Relaxed crystal structures

Ba2InReO6 (Fm-3m), relaxed in r2SCAN:
{"group": "Fm-3m", "cell": {"a": 8.245}, "sites": [["Ba", "8c", 0.25, 0.25, 0.25], ["In", "4a", 0, 0, 0], ["Re", "4b", 0.5, 0.5, 0.5], ["O", "24e", 0.2609, 0, 0]]}

La2CoReO6 (Fm-3m), relaxed in r2SCAN:
{"group": "Fm-3m", "cell": {"a": 7.914}, "sites": [["La", "8c", 0.25, 0.25, 0.25], ["Co", "4a", 0, 0, 0], ["Re", "4b", 0.5, 0.5, 0.5], ["O", "24e", 0.252, 0, 0]]}

Sr2VReO6 (Fm-3m), relaxed in r2SCAN:
{"group": "Fm-3m", "cell": {"a": 7.829}, "sites": [["Sr", "8c", 0.25, 0.25, 0.25], ["V", "4a", 0, 0, 0], ["Re", "4b", 0.5, 0.5, 0.5], ["O", "24e", 0.2497, 0, 0]]}

Sr2ReTcO6 (Fm-3m), relaxed in r2SCAN:
{"group": "Fm-3m", "cell": {"a": 7.937}, "sites": [["Sr", "8c", 0.25, 0.25, 0.25], ["Tc", "4a", 0, 0, 0], ["Re", "4b", 0.5, 0.5, 0.5], ["O", "24e", 0.2506, 0, 0]]}

Ba2ReTcO6 (Fm-3m), relaxed in r2SCAN:
{"group": "Fm-3m", "cell": {"a": 8.073}, "sites": [["Ba", "8c", 0.25, 0.25, 0.25], ["Tc", "4a", 0, 0, 0], ["Re", "4b", 0.5, 0.5, 0.5], ["O", "24e", 0.251, 0, 0]]}

Ra2ReTcO6 (Fm-3m), relaxed in r2SCAN:
{"group": "Fm-3m", "cell": {"a": 8.168}, "sites": [["Ra", "8c", 0.25, 0.25, 0.25], ["Tc", "4a", 0, 0, 0], ["Re", "4b", 0.5, 0.5, 0.5], ["O", "24e", 0.2514, 0, 0]]}

Pb2ReTcO6 (Fm-3m), relaxed in r2SCAN:
{"group": "Fm-3m", "cell": {"a": 7.984}, "sites": [["Pb", "8c", 0.25, 0.25, 0.25], ["Tc", "4a", 0, 0, 0], ["Re", "4b", 0.5, 0.5, 0.5], ["O", "24e", 0.2507, 0, 0]]}

Ba2FeReO6 (Fm-3m), relaxed in r2SCAN:
{"group": "Fm-3m", "cell": {"a": 8.054}, "sites": [["Ba", "8c", 0.25, 0.25, 0.25], ["Fe", "4a", 0, 0, 0], ["Re", "4b", 0.5, 0.5, 0.5], ["O", "24e", 0.2579, 0, 0]]}

Ac2VReO6 (Fm-3m), relaxed in r2SCAN:
{"group": "Fm-3m", "cell": {"a": 8.037}, "sites": [["Ac", "8c", 0.25, 0.25, 0.25], ["V", "4a", 0, 0, 0], ["Re", "4b", 0.5, 0.5, 0.5], ["O", "24e", 0.2505, 0, 0]]}
